Relaxed point defects in Ga3AlAs4 (P-43m)

Each is one defect in a periodic cell, named by the atoms that it adds and removes. Nearby atoms may have rearranged, and its site needn't be the most stable one. Unless it was free, the lattice is the bulk crystal's, which may come from another functional.

Ru in place of one Al atom (Al5As24Ga18Ru, charge +2, atomic moments summing to 0.8 μB), relaxed in HSE06:
48
Lattice="-5.6701 -5.6701 5.6701 -5.6701 5.6701 5.6701 -5.6701 0 -11.3403" pbc="T T T"
As -7.089 1.44 -7.076
Ga -8.481 -2.822 -5.722
Al -5.679 0.002 -5.655
Ga -8.496 2.842 -5.615
As -9.985 -4.291 -4.305
As -7.098 -1.43 -4.254
As -9.918 1.404 -4.259
As -12.693 4.298 -4.3
As -4.244 1.416 -4.244
Ga -11.373 -2.82 -2.829
Ga -8.495 -0.013 -2.829
Ga -2.858 -0.044 -2.844
Ga -14.161 0.06 -2.846
Ga -11.273 2.843 -2.839
Ga -5.666 2.822 -2.831
As -9.916 -1.433 -1.426
As -4.286 -1.409 -1.414
As -12.736 1.434 -1.436
As -7.086 1.413 -1.42
As -9.92 4.274 -1.402
Ga -8.505 -2.849 -0.003
Al -11.319 0.006 -0.016
Al -5.689 0.007 0.015
Ga -8.505 2.823 -0.004
As -12.724 -1.408 1.409
As -7.092 -1.433 1.422
As -9.921 1.415 1.417
As -4.278 1.439 1.438
As -7.093 4.276 1.399
Ga -5.636 -2.819 2.823
Ga -14.156 -0.047 2.838
Ga -8.517 -0.014 2.824
Ga -2.847 0.059 2.843
Ga -11.347 2.821 2.826
Ga -5.739 2.849 2.837
As -4.241 -1.411 4.241
As -12.769 1.413 4.238
As -7.024 -4.289 4.302
As -9.913 -1.43 4.251
As -7.093 1.405 4.254
As -4.337 4.314 4.313
Ga -8.519 2.835 5.61
Ru -5.682 -5.657 5.68
Ga -8.527 -2.824 5.718
Al -11.333 0.001 5.651
Al -5.671 0.003 5.668
As -7.1 -1.406 7.1
As -9.926 1.434 7.079

Ge in place of one Ga atom (Al6As24Ga17Ge, charge -1), loosely relaxed in r2SCAN:
48
Lattice="-5.6701 -5.6701 5.6701 -5.6701 5.6701 5.6701 -5.6701 0 -11.3403" pbc="T T T"
As -7.082 -1.423 -9.895
Ga -8.546 -0.05 -8.435
As -7.119 1.383 -7.013
Al -11.32 0.025 -5.656
Al -5.63 0.007 -5.65
Al -11.333 -5.637 -5.63
Ga -8.463 -2.807 -5.65
Ga -8.507 2.871 -5.647
As -9.799 -4.284 -4.25
As -7.07 -1.375 -4.231
As -9.886 1.415 -4.242
Ge -12.133 -3.662 -3.656
Ga -5.676 2.824 -2.86
Ga -5.669 -2.828 -2.838
Ga -14.187 0.026 -2.779
Ga -2.828 0.011 -2.83
Ga -11.334 2.808 -2.844
Ga -8.54 -0.034 -2.742
As -10.031 -1.507 -1.524
As -7.076 -4.212 -1.381
As -4.241 -1.414 -1.411
As -12.733 1.424 -1.384
As -7.068 1.425 -1.403
As -9.914 4.249 -1.418
Ga -8.552 -2.727 -0.043
Al -11.247 -0.026 -0.035
Al -5.648 0.018 0.012
Ga -8.483 2.85 0.005
As -9.884 -4.231 1.411
As -12.725 -1.391 1.412
As -7.081 -1.39 1.415
As -9.905 1.439 1.418
As -4.222 1.427 1.424
As -7.069 4.271 1.423
Ga -5.703 -2.849 2.824
Ga -8.5 0.018 2.833
Ga -5.656 2.83 2.823
Ga -14.112 -0.013 2.885
As -9.966 -1.384 4.215
As -7.096 -4.241 4.257
As -4.303 -1.467 4.287
As -7.074 1.426 4.255
As -4.276 4.254 4.265
Ga -8.535 -2.764 5.634
Al -11.333 0.029 5.676
Ga -8.486 2.841 5.682
As -7.122 -1.337 7.076
As -9.91 1.427 7.105

Ge in place of one Ga atom (Al12As48Ga35Ge, charge +1), relaxed in r2SCAN:
96
Lattice="5.6701 11.3403 5.6701 5.6701 5.6701 -11.3403 -5.6701 11.3403 -5.6701" pbc="T T T"
Ga 2.849 16.997 -14.139
As 1.419 15.582 -12.753
As 4.254 24.095 -12.753
Ga 2.848 14.172 -11.329
Al 0.03 16.998 -11.331
Ga 2.853 19.813 -11.323
As 4.24 9.929 -9.928
As 1.416 12.756 -9.928
As -1.42 15.604 -9.934
As 4.254 15.601 -9.92
As 1.415 18.427 -9.917
As 4.25 21.27 -9.923
Ge 5.669 8.504 -8.506
Ga -2.841 11.346 -8.505
Ga 2.82 11.356 -8.472
Ga 0.003 14.181 -8.504
Ga 5.671 14.18 -8.503
Ga 2.841 17.009 -8.495
Ga 0.001 19.845 -8.498
Ga 5.671 19.835 -8.503
Ga 2.833 22.68 -8.5
Ga 5.672 25.503 -8.503
As 4.248 7.088 -7.085
As 1.4 9.931 -7.085
As 7.098 9.926 -7.09
As -1.42 12.76 -7.085
As 4.256 12.766 -7.083
As 1.417 15.599 -7.087
As 7.086 15.599 -7.09
As 4.253 18.431 -7.081
As 1.414 21.267 -7.088
As 7.088 21.272 -7.088
As 4.257 24.094 -7.084
Ga 2.822 8.539 -5.656
Al -0.006 11.347 -5.659
Al 5.646 11.344 -5.661
Ga -2.82 14.208 -5.684
Ga 2.83 14.179 -5.666
Ga 8.496 14.168 -5.676
Al 0.007 17.015 -5.669
Al 5.662 17.001 -5.674
Al 11.312 16.999 -5.677
Ga 2.832 19.846 -5.668
Ga 8.489 19.812 -5.687
Al 5.668 22.674 -5.665
As 1.417 7.09 -4.264
As -1.427 9.93 -4.253
As -4.248 12.759 -4.256
As 1.415 12.761 -4.255
As 7.084 12.751 -4.261
As -1.407 15.598 -4.254
As 4.247 15.599 -4.254
As 9.921 15.582 -4.257
As 1.416 18.433 -4.253
As 7.071 18.428 -4.26
As 4.252 9.93 -4.244
As 4.246 21.27 -4.25
Ga 8.492 16.997 -2.868
Ga -2.832 5.67 -2.837
Ga 2.845 5.682 -2.837
Ga 0.005 8.509 -2.83
Ga 2.835 11.351 -2.827
Ga 0.01 14.176 -2.831
Ga 5.664 14.173 -2.841
Ga 2.836 17.015 -2.832
Ga -0.001 19.847 -2.835
Ga 5.66 19.845 -2.836
As 1.418 4.262 -1.432
As -1.414 7.084 -1.412
As 4.258 7.09 -1.412
As 1.421 9.929 -1.417
As -1.402 12.756 -1.412
As 4.259 12.76 -1.412
As 1.42 15.597 -1.418
As 7.09 15.599 -1.423
As 4.253 18.433 -1.413
As 1.416 21.273 -1.409
Al 0.026 5.677 -0.01
Ga 2.843 8.512 -0.002
Al 0.009 11.333 0.007
Al 5.672 11.338 0.002
Ga 2.84 14.177 0
Ga 8.507 14.175 -0.006
Al 0.002 17.003 -0.001
Al 5.671 17.01 -0.005
Ga 2.831 19.842 0.005
As 1.413 7.1 1.41
As 4.253 9.929 1.417
As 1.417 12.762 1.41
As 7.086 12.764 1.408
As 4.256 15.602 1.413
As 1.413 18.424 1.414
Ga 2.851 5.689 2.804
Ga 2.83 11.338 2.828
Ga 5.672 14.176 2.825
As 4.256 12.757 4.243

Ge in place of one Ga atom (Al12As48Ga35Ge, atomic moments summing to 0.5 μB), relaxed in r2SCAN:
96
Lattice="5.6701 11.3403 5.6701 5.6701 5.6701 -11.3403 -5.6701 11.3403 -5.6701" pbc="T T T"
Ga 2.837 11.341 -14.171
Ga 0.003 14.17 -14.17
As 1.418 15.595 -12.755
As 4.256 12.754 -12.747
Al 0.004 11.334 -11.335
Ga 2.838 14.167 -11.338
Al -0.003 16.993 -11.326
Al 5.67 17.003 -11.338
Ga 2.84 19.838 -11.334
As 4.226 9.963 -9.948
As 1.418 12.757 -9.928
As 7.081 12.763 -9.925
As -1.42 15.589 -9.915
As 4.248 15.596 -9.923
As 1.41 18.426 -9.927
As 7.081 18.427 -9.927
As 4.254 21.264 -9.919
Ge 5.674 8.47 -8.5
Ga -2.831 11.343 -8.502
Ga 2.826 11.352 -8.493
Ga 0 14.166 -8.51
Ga 5.669 14.179 -8.502
Ga 2.833 17.01 -8.502
Ga 5.671 19.839 -8.5
Ga 2.835 22.683 -8.502
As 1.41 9.923 -7.09
As 7.115 9.972 -7.06
As -1.4 12.75 -7.092
As 4.257 12.76 -7.082
As 1.412 15.591 -7.095
As 7.09 15.595 -7.085
As 4.255 18.424 -7.083
As 1.415 21.265 -7.089
As 7.086 21.263 -7.088
As 4.257 24.094 -7.08
As 4.191 7.053 -7.024
Ga 2.835 2.835 -5.669
Al 0 5.665 -5.664
Ga -2.832 8.505 -5.666
Al -0.001 11.333 -5.665
Al 5.664 11.348 -5.657
Ga -2.806 14.179 -5.697
Ga 2.831 14.176 -5.671
Ga 8.507 14.168 -5.667
Al 0 16.997 -5.672
Al 5.668 17.003 -5.667
Ga 2.832 19.839 -5.671
Ga 8.5 19.833 -5.671
Ga 2.806 8.51 -5.643
As 4.252 9.925 -4.252
As -4.194 12.723 -4.322
As 1.415 12.755 -4.257
As 7.08 12.761 -4.25
As 4.25 15.592 -4.252
As 9.924 15.592 -4.253
As 1.413 18.417 -4.263
As 7.081 18.422 -4.251
As 4.247 21.265 -4.256
As 1.404 7.08 -4.244
As -1.407 9.917 -4.249
As -1.417 15.591 -4.248
Ga 2.837 5.669 -2.833
Ga -0.001 8.494 -2.828
Ga 5.667 8.5 -2.831
Ga -2.822 11.326 -2.834
Ga 2.829 11.334 -2.83
Ga 0.006 14.171 -2.831
Ga 5.662 14.168 -2.827
Ga 2.837 17.011 -2.833
Ga 8.492 16.991 -2.831
Ga 0.01 19.839 -2.84
Ga 5.663 19.841 -2.835
As 1.416 4.253 -1.419
As 4.254 7.083 -1.409
As 1.41 9.921 -1.416
As 4.25 12.747 -1.413
As -1.414 12.754 -1.416
As 1.42 15.595 -1.415
As 7.073 15.588 -1.413
As -1.407 18.431 -1.416
As 4.255 18.424 -1.41
As 1.423 21.259 -1.428
Al 0.009 5.674 -0.005
Ga 2.836 8.506 0.002
Al 5.669 11.334 0.003
Ga 2.837 14.17 0.003
Al 0.001 17.006 0.002
Al 0.004 22.659 -0.013
As 4.254 9.923 1.42
As 7.085 12.755 1.412
As 4.25 15.594 1.419
As 1.415 18.427 1.414
Ga 2.846 5.687 2.829
Ga 2.835 11.341 2.834
Ga 5.672 14.171 2.835
As 4.26 12.753 4.257

Ge in place of one Ga atom (Al6As24Ga17Ge, charge -1), relaxed in HSE06:
48
Lattice="-5.6701 -5.6701 5.6701 -5.6701 5.6701 5.6701 -5.6701 0 -11.3403" pbc="T T T"
As -7.082 -1.418 -9.897
Ga -8.539 -0.047 -8.432
As -7.109 1.39 -7.012
Al -11.314 0.026 -5.652
Al -11.331 -5.635 -5.629
Ga -8.452 -2.81 -5.646
Al -5.63 0.007 -5.646
Ga -8.507 2.875 -5.648
As -9.804 -4.277 -4.244
As -7.073 -1.369 -4.22
As -9.88 1.413 -4.234
Ge -12.131 -3.66 -3.651
Ga -5.667 -2.827 -2.833
Ga -14.185 0.026 -2.778
Ga -2.832 0.01 -2.834
Ga -11.334 2.811 -2.841
Ga -8.555 -0.047 -2.725
As -10.064 -1.536 -1.554
As -7.084 -4.206 -1.377
As -4.246 -1.41 -1.405
As -12.723 1.414 -1.381
As -7.07 1.424 -1.412
As -9.916 4.252 -1.417
Ga -8.566 -2.709 -0.059
Al -11.227 -0.041 -0.049
Al -5.653 0.023 0.014
Ga -8.487 2.845 0.002
As -9.881 -4.223 1.404
As -12.717 -1.384 1.404
As -7.083 -1.396 1.411
As -9.913 1.436 1.416
As -4.217 1.424 1.424
As -7.072 4.27 1.418
Ga -11.344 -2.839 2.81
Ga -5.703 -2.846 2.83
Ga -8.496 0.022 2.83
Ga -5.658 2.829 2.82
Ga -14.111 -0.012 2.883
As -9.961 -1.381 4.214
As -7.097 -4.245 4.261
As -4.296 -1.47 4.293
As -7.071 1.425 4.259
As -4.279 4.253 4.262
Ga -8.531 -2.765 5.636
Al -11.336 0.03 5.672
Ga -8.489 2.839 5.683
As -7.112 -1.34 7.081
As -9.915 1.426 7.106

N in place of one Al atom (Al5As24Ga18N, charge +2), loosely relaxed in r2SCAN:
48
Lattice="-5.6701 -5.6701 5.6701 -5.6701 5.6701 5.6701 -5.6701 0 -11.3403" pbc="T T T"
Ga -8.452 0.102 -8.534
As -7.124 1.482 -7.038
Ga -8.546 -2.875 -5.755
Al -5.708 -0.008 -5.631
Ga -8.554 2.911 -5.579
As -10.106 -4.424 -4.444
As -7.141 -1.482 -4.258
As -12.793 -1.388 -4.213
As -9.904 1.4 -4.241
As -4.234 1.39 -4.207
Ga -11.41 -2.879 -2.88
Ga -11.252 2.915 -2.907
Ga -2.81 -0.063 -2.789
Ga -8.491 -0.036 -2.816
Ga -5.657 2.804 -2.812
As -9.915 -1.493 -1.461
As -12.727 1.482 -1.495
As -4.302 -1.404 -1.416
As -7.095 1.396 -1.396
As -9.932 4.281 -1.399
As -15.778 -1.202 -1.224
Al -11.322 -0.001 -0.068
Ga -8.508 -2.89 -0.002
Ga -8.505 2.833 -0.002
Al -5.691 -0.004 0.069
As -1.226 -1.197 1.218
As -12.713 -1.403 1.415
As -9.915 1.399 1.395
As -7.08 4.283 1.398
As -7.099 -1.498 1.463
As -4.287 1.482 1.493
Ga -14.205 -0.062 2.787
Ga -8.522 -0.035 2.814
Ga -11.354 2.803 2.81
Ga -5.602 -2.88 2.879
Ga -5.759 2.916 2.902
As -4.218 -1.385 4.211
As -12.78 1.392 4.204
As -7.107 1.4 4.238
As -9.873 -1.478 4.257
As -6.912 -4.422 4.441
Al -11.307 -0.004 5.629
Ga -8.454 2.915 5.574
N -5.676 -5.651 5.673
Al -5.671 0.024 5.669
Ga -8.47 -2.874 5.753
As -9.884 1.485 7.035
Ga -8.557 0.101 8.526

N in place of one Al atom (Al5As24Ga18N), loosely relaxed in r2SCAN:
48
Lattice="-5.6701 -5.6701 5.6701 -5.6701 5.6701 5.6701 -5.6701 0 -11.3403" pbc="T T T"
Ga -8.445 0.029 -8.558
As -7.107 1.454 -7.075
Ga -8.541 -2.882 -5.7
Al -5.681 0.013 -5.661
Ga -8.55 2.901 -5.661
As -10.046 -4.376 -4.395
As -7.11 -1.441 -4.271
As -9.911 1.421 -4.261
As -12.774 -1.406 -4.234
Ga -11.349 -2.886 -2.893
Ga -11.308 2.906 -2.906
Ga -5.664 -2.826 -2.848
Ga -8.49 -0.002 -2.842
Ga -2.786 0.007 -2.793
As -9.918 -1.443 -1.461
As -12.736 1.461 -1.475
As -4.252 -1.397 -1.417
As -7.078 1.423 -1.415
As -9.922 4.28 -1.424
Ga -8.492 -2.835 -0.013
Al -11.33 0.01 -0.047
Al -5.664 0.01 0.031
Ga -8.496 2.855 -0.007
As -9.899 -4.251 1.429
As -12.744 -1.395 1.404
As -7.07 -1.45 1.444
As -9.912 1.419 1.398
As -7.068 4.283 1.408
As -4.254 1.459 1.451
Ga -11.324 -2.825 2.827
Ga -14.213 0.013 2.776
Ga -8.493 -0.004 2.82
Ga -5.643 -2.887 2.881
Ga -5.679 2.904 2.885
As -9.879 -1.438 4.25
As -4.219 -1.405 4.221
As -12.758 1.416 4.219
As -7.082 1.424 4.242
As -6.95 -4.385 4.381
Al -11.308 0.012 5.644
Ga -8.443 2.901 5.642
Ga -8.448 -2.881 5.677
Al -5.665 0.006 5.662
N -5.673 5.664 5.669
As -6.929 4.409 6.925
As -9.888 1.458 7.06
Ga -8.552 0.029 8.54
As -10.065 -1.266 10.066

N in place of one Al atom (Al5As24Ga18N, charge -2), loosely relaxed in r2SCAN:
48
Lattice="-5.6701 -5.6701 5.6701 -5.6701 5.6701 5.6701 -5.6701 0 -11.3403" pbc="T T T"
Ga -8.402 -0.107 -8.573
As -7.057 1.355 -7.081
N -10.859 -4.253 -6.136
Ga -8.569 2.783 -5.788
Ga -8.503 -2.788 -5.694
Al -5.6 -0.011 -5.637
As -10.118 -4.145 -4.456
As -7.058 -1.403 -4.237
As -4.132 1.344 -4.156
As -9.931 1.391 -4.244
Ga -11.443 2.819 -2.889
Ga -5.656 2.807 -2.858
Ga -11.418 -2.83 -2.835
Ga -8.518 -0.018 -2.83
Ga -2.651 -0.084 -2.656
As -9.931 -1.457 -1.411
As -4.23 -1.486 -1.376
As -12.81 1.391 -1.418
As -7.078 1.4 -1.422
As -9.953 4.195 -1.433
Ga -8.502 -2.887 -0.007
Al -11.372 -0.015 -0.016
Al -5.637 -0.01 -0.015
Ga -8.495 2.829 0.008
As -12.773 -1.494 1.356
As -7.087 -1.421 1.372
As -9.939 1.395 1.409
As -4.21 1.363 1.42
As -7.03 4.192 1.443
Ga -14.335 -0.089 2.65
Ga -5.646 -2.797 2.824
Ga -8.503 -0.022 2.821
Ga -11.353 2.809 2.852
Ga -5.552 2.786 2.894
As -9.925 -1.433 4.248
As -4.23 -1.368 4.224
As -12.856 1.337 4.16
As -7.093 1.384 4.247
As -6.868 -4.147 4.448
As -4.432 4.29 4.43
Al -11.384 -0.01 5.642
Ga -8.498 -2.821 5.729
Al -5.681 -0.023 5.678
Ga -8.442 2.809 5.769
As -6.937 4.327 6.938
As -7.144 -1.365 7.143
As -9.962 1.388 7.093
Ga -8.667 -0.085 8.626

N in place of one Al atom (Al5As24Ga18N, charge -4), loosely relaxed in r2SCAN:
48
Lattice="-5.6701 -5.6701 5.6701 -5.6701 5.6701 5.6701 -5.6701 0 -11.3403" pbc="T T T"
Ga -8.2 -0.172 -8.707
As -9.749 -1.341 -7.103
As -7.004 1.358 -7.112
As -9.986 4.298 -6.916
Al -11.246 0.005 -5.658
Al -5.621 -0.019 -5.656
Ga -8.5 2.769 -5.735
Ga -8.528 -2.916 -5.607
As -10.04 -4.381 -4.378
As -12.664 -1.367 -4.164
As -7.082 -1.44 -4.243
As -9.947 1.465 -4.184
As -4.195 1.29 -4.138
Ga -11.658 3.09 -3.003
Ga -11.21 -2.903 -2.843
Ga -8.508 0 -2.83
Ga -5.616 2.81 -2.804
Ga -14.16 -0.09 -2.679
Ga -2.778 -0.313 -2.591
As -9.879 -1.441 -1.354
As -12.718 1.404 -1.368
As -7.06 1.391 -1.39
As -9.952 4.189 -1.426
As -4.403 -1.603 -1.338
N -1.555 -0.059 -1.077
Al -11.351 -0.036 0.026
Al -5.643 -0.001 0.04
Ga -8.495 2.837 -0.009
Ga -8.499 -2.887 0.106
As -1.178 -0.934 0.643
As -12.74 -1.477 1.438
As -9.905 1.381 1.439
As -4.173 1.384 1.444
As -7.029 -1.435 1.476
As -7.042 4.182 1.455
Ga -14.268 -0.021 2.79
Ga -11.419 2.746 2.839
Ga -5.511 -2.809 2.947
Ga -8.467 -0.015 2.885
Ga -5.527 2.83 2.9
As -7.317 -3.925 4.096
As -9.947 -1.355 4.33
As -12.827 1.355 4.276
As -7.041 1.404 4.276
Al -11.36 0.049 5.748
Ga -8.488 -2.715 5.8
Ga -8.405 2.883 5.761
As -9.837 1.404 7.163

N in place of one Al atom (Al5As24Ga18N, charge -3, atomic moments summing to 0.6 μB), loosely relaxed in r2SCAN:
48
Lattice="-5.6701 -5.6701 5.6701 -5.6701 5.6701 5.6701 -5.6701 0 -11.3403" pbc="T T T"
Ga -8.322 -0.072 -8.638
As -9.813 -1.38 -7.117
As -7 1.38 -7.103
As -10.008 4.333 -6.907
Ga -8.489 2.815 -5.765
Al -11.284 -0.003 -5.677
Ga -8.535 -2.907 -5.626
Al -5.611 -0.009 -5.644
As -10.055 -4.386 -4.412
As -7.073 -1.442 -4.257
As -12.7 -1.371 -4.186
As -9.891 1.424 -4.244
As -4.169 1.33 -4.142
Ga -11.448 2.967 -2.988
Ga -11.227 -2.899 -2.885
Ga -8.479 -0.009 -2.829
Ga -14.176 -0.097 -2.697
Ga -2.718 -0.2 -2.56
As -4.367 -1.546 -1.368
As -9.892 -1.433 -1.395
As -12.722 1.439 -1.426
As -7.059 1.41 -1.394
As -9.923 4.227 -1.432
N -1.611 -0.172 -0.878
Al -11.34 -0.005 -0.01
Al -5.652 -0.008 0.035
Ga -8.49 2.852 0.001
Ga -8.511 -2.87 0.061
As -1.255 -1.116 0.939
As -12.738 -1.445 1.408
As -9.904 1.398 1.423
As -4.214 1.41 1.442
As -7.051 -1.45 1.465
As -7.048 4.227 1.462
Ga -11.302 -2.851 2.829
Ga -14.253 0.013 2.754
Ga -11.397 2.768 2.838
Ga -5.54 -2.862 2.866
Ga -8.47 -0.002 2.866
Ga -5.55 2.867 2.911
As -9.943 -1.372 4.282
As -12.815 1.376 4.255
As -7.056 1.42 4.264
As -7.081 -4.053 4.38
Al -11.366 0.025 5.703
Ga -8.462 2.849 5.733
Ga -8.528 -2.724 5.777
As -9.857 1.358 7.123

N in place of one Al atom (Al5As24Ga18N, charge -1, atomic moments summing to 0.6 μB), loosely relaxed in r2SCAN:
48
Lattice="-5.6701 -5.6701 5.6701 -5.6701 5.6701 5.6701 -5.6701 0 -11.3403" pbc="T T T"
As -7.058 1.457 -7.122
As -10.117 4.209 -6.878
Al -11.33 -0.017 -5.674
Al -5.659 0.027 -5.693
Ga -8.551 -2.827 -5.632
Ga -8.505 2.815 -5.644
N -11.309 5.141 -5.644
As -12.528 4.202 -4.456
As -10.017 -4.305 -4.361
As -7.062 -1.395 -4.265
As -9.891 1.374 -4.238
Ga -11.292 -2.825 -2.901
Ga -5.658 -2.804 -2.828
Ga -8.467 -0.015 -2.82
Ga -2.77 0.121 -2.786
Ga -11.286 2.82 -2.841
As -7.083 -4.229 -1.42
As -9.922 -1.393 -1.422
As -4.22 -1.373 -1.432
As -7.064 1.446 -1.428
As -12.77 1.462 -1.403
As -9.895 4.289 -1.44
Ga -8.499 -2.805 -0.012
Al -11.35 0.021 -0.012
Al -5.637 0.041 -0.004
Ga -8.485 2.872 -0.009
As -9.911 -4.233 1.396
As -12.771 -1.388 1.416
As -7.079 -1.37 1.385
As -9.928 1.453 1.398
As -4.216 1.478 1.396
As -7.088 4.302 1.426
Ga -2.694 0.035 2.695
Ga -11.33 -2.807 2.807
Ga -8.526 0.002 2.796
Ga -14.216 0.1 2.771
Ga -5.708 2.834 2.842
Ga -5.726 -2.797 2.866
As -9.937 -1.377 4.237
As -4.18 -1.377 4.18
As -7.098 1.374 4.227
As -6.986 -4.258 4.333
Ga -8.457 -2.806 5.597
Ga -8.481 2.826 5.625
Al -11.331 0.04 5.673
As -7.153 -1.374 7.142
As -9.937 1.475 7.107
Ga -8.633 0.043 8.63

N in place of one Al atom (Al5As24Ga18N, charge +1, atomic moments summing to 0.5 μB), loosely relaxed in r2SCAN:
48
Lattice="-5.6701 -5.6701 5.6701 -5.6701 5.6701 5.6701 -5.6701 0 -11.3403" pbc="T T T"
Ga -8.458 0.061 -8.537
As -7.122 1.467 -7.054
Ga -8.548 -2.885 -5.727
Al -5.702 0.001 -5.641
Ga -8.56 2.903 -5.617
As -10.079 -4.402 -4.415
As -7.135 -1.464 -4.261
As -9.915 1.41 -4.245
As -4.237 1.398 -4.215
Ga -11.384 -2.887 -2.884
Ga -11.289 2.911 -2.902
Ga -8.499 -0.022 -2.823
Ga -2.797 -0.033 -2.787
Ga -5.659 2.825 -2.822
As -9.922 -1.476 -1.457
As -12.734 1.466 -1.482
As -4.282 -1.402 -1.414
As -7.091 1.408 -1.403
As -9.935 4.279 -1.407
As -15.755 -1.237 -1.251
Al -11.328 0 -0.053
Ga -8.507 -2.874 -0.004
N -0.01 0.005 0.006
Ga -8.505 2.844 -0.002
Al -5.683 0 0.054
As -1.253 -1.231 1.244
As -12.734 -1.403 1.412
As -9.918 1.409 1.401
As -7.075 4.278 1.407
As -7.091 -1.481 1.455
As -4.277 1.466 1.48
Ga -14.218 -0.032 2.783
Ga -8.513 -0.023 2.819
Ga -11.352 2.823 2.819
Ga -5.626 -2.889 2.882
Ga -5.721 2.908 2.9
As -4.227 -1.402 4.222
As -12.775 1.398 4.211
As -7.098 1.409 4.243
As -9.877 -1.46 4.26
As -6.937 -4.402 4.415
Al -11.311 0.002 5.64
Ga -8.452 2.907 5.61
Ga -8.466 -2.883 5.723
Al -5.672 0.014 5.67
As -7.116 -1.402 7.117
As -9.887 1.469 7.05
Ga -8.554 0.06 8.534

N in place of one Al atom (Al5As24Ga18N, charge +2), loosely relaxed in HSE06:
48
Lattice="-5.6701 -5.6701 5.6701 -5.6701 5.6701 5.6701 -5.6701 0 -11.3403" pbc="T T T"
Ga -8.454 0.113 -8.539
As -7.134 1.482 -7.026
Ga -8.548 -2.876 -5.763
Al -5.71 -0.002 -5.62
Ga -8.561 2.913 -5.571
As -10.11 -4.427 -4.444
As -7.149 -1.485 -4.263
As -12.801 -1.378 -4.205
As -9.911 1.388 -4.247
As -4.222 1.389 -4.202
Ga -11.425 -2.881 -2.878
Ga -11.239 2.918 -2.908
Ga -2.805 -0.075 -2.79
Ga -8.491 -0.033 -2.818
Ga -5.654 2.808 -2.816
As -9.918 -1.5 -1.473
As -12.715 1.491 -1.498
As -4.307 -1.398 -1.408
As -7.086 1.396 -1.398
As -9.936 4.284 -1.383
As -15.786 -1.2 -1.223
Al -11.315 -0.002 -0.079
Ga -8.506 -2.883 -0.002
Ga -8.506 2.823 -0.001
Al -5.697 -0.003 0.077
As -1.223 -1.194 1.217
As -12.704 -1.4 1.405
As -9.926 1.396 1.397
As -7.075 4.283 1.383
As -7.096 -1.501 1.473
As -4.296 1.489 1.492
Ga -14.208 -0.077 2.786
Ga -8.522 -0.033 2.817
Ga -11.358 2.809 2.814
Ga -5.591 -2.883 2.876
Ga -5.77 2.915 2.904
As -4.21 -1.38 4.201
As -12.791 1.39 4.198
As -7.1 1.388 4.245
As -9.868 -1.481 4.262
As -6.907 -4.425 4.444
Al -11.305 0.002 5.62
Ga -8.449 2.916 5.567
N -5.676 -5.649 5.674
Al -5.669 0.008 5.667
Ga -8.467 -2.873 5.76
As -9.876 1.484 7.027
Ga -8.556 0.111 8.535

N in place of one Al atom (Al5As24Ga18N, charge +1, atomic moments summing to 0.5 μB), relaxed in HSE06:
48
Lattice="-5.6701 -5.6701 5.6701 -5.6701 5.6701 5.6701 -5.6701 0 -11.3403" pbc="T T T"
Ga -8.452 0.073 -8.551
As -7.127 1.466 -7.047
Ga -8.559 -2.885 -5.727
Al -5.705 0.004 -5.633
Ga -8.56 2.907 -5.613
As -10.087 -4.408 -4.411
As -7.139 -1.47 -4.264
As -9.918 1.404 -4.253
As -4.227 1.396 -4.217
Ga -11.395 -2.886 -2.883
Ga -11.275 2.914 -2.901
Ga -8.501 -0.022 -2.827
Ga -2.794 -0.037 -2.785
Ga -5.658 2.821 -2.826
As -9.926 -1.477 -1.463
As -12.732 1.48 -1.481
As -4.286 -1.4 -1.412
As -7.085 1.401 -1.404
As -9.934 4.283 -1.392
Al -11.329 0.003 -0.062
Ga -8.506 -2.863 -0.002
N -0.01 0 0.007
Ga -8.505 2.83 -0.001
Al -5.685 -0.001 0.059
As -1.247 -1.235 1.243
As -12.725 -1.399 1.407
As -9.926 1.402 1.403
As -7.077 4.283 1.391
As -7.086 -1.48 1.466
As -4.282 1.476 1.474
Ga -14.219 -0.039 2.781
Ga -8.512 -0.022 2.826
Ga -11.355 2.82 2.823
Ga -5.617 -2.889 2.885
Ga -5.732 2.912 2.895
As -4.214 -1.391 4.21
As -12.786 1.396 4.212
As -7.09 1.403 4.248
As -9.877 -1.467 4.263
As -6.931 -4.408 4.417
Al -11.308 0.007 5.632
Ga -8.45 2.908 5.604
Ga -8.457 -2.882 5.724
Al -5.67 -0.001 5.668
As -9.882 1.468 7.046
As -7.125 -1.392 7.127
Ga -8.559 0.068 8.546
As -10.092 -1.241 10.092

N in place of one Al atom (Al5As24Ga18N), relaxed in HSE06:
48
Lattice="-5.6701 -5.6701 5.6701 -5.6701 5.6701 5.6701 -5.6701 0 -11.3403" pbc="T T T"
Ga -8.442 0.038 -8.565
As -7.107 1.457 -7.075
Ga -8.552 -2.883 -5.701
Al -5.685 0.014 -5.658
Ga -8.552 2.906 -5.664
As -10.051 -4.381 -4.393
As -7.114 -1.445 -4.273
As -9.912 1.422 -4.266
Ga -11.353 -2.884 -2.898
Ga -11.3 2.912 -2.904
Ga -5.672 -2.832 -2.846
Ga -8.498 -0.006 -2.844
Ga -2.776 0.005 -2.793
As -9.923 -1.448 -1.46
As -12.733 1.471 -1.473
As -4.256 -1.394 -1.423
As -7.073 1.411 -1.418
As -9.919 4.286 -1.414
Al -11.329 0.013 -0.051
Ga -8.497 -2.834 -0.006
Al -5.661 0.008 0.035
Ga -8.492 2.846 -0.011
As -9.897 -4.259 1.432
As -7.068 -1.451 1.45
As -12.736 -1.397 1.398
As -9.915 1.418 1.398
As -7.067 4.286 1.395
As -4.261 1.467 1.453
Ga -11.322 -2.828 2.829
Ga -14.214 0.005 2.77
Ga -8.498 -0.006 2.825
Ga -5.633 -2.89 2.881
Ga -5.688 2.909 2.885
As -4.214 -1.397 4.213
As -12.771 1.413 4.221
As -7.08 1.418 4.246
As -9.876 -1.445 4.259
As -6.942 -4.386 4.383
Al -11.306 0.018 5.639
Ga -8.441 2.907 5.636
Ga -8.441 -2.885 5.684
Al -5.661 0 5.663
N -5.675 5.662 5.671
As -6.926 4.41 6.925
As -7.108 -1.397 7.109
As -9.878 1.456 7.056
Ga -8.551 0.033 8.55
As -10.072 -1.263 10.067
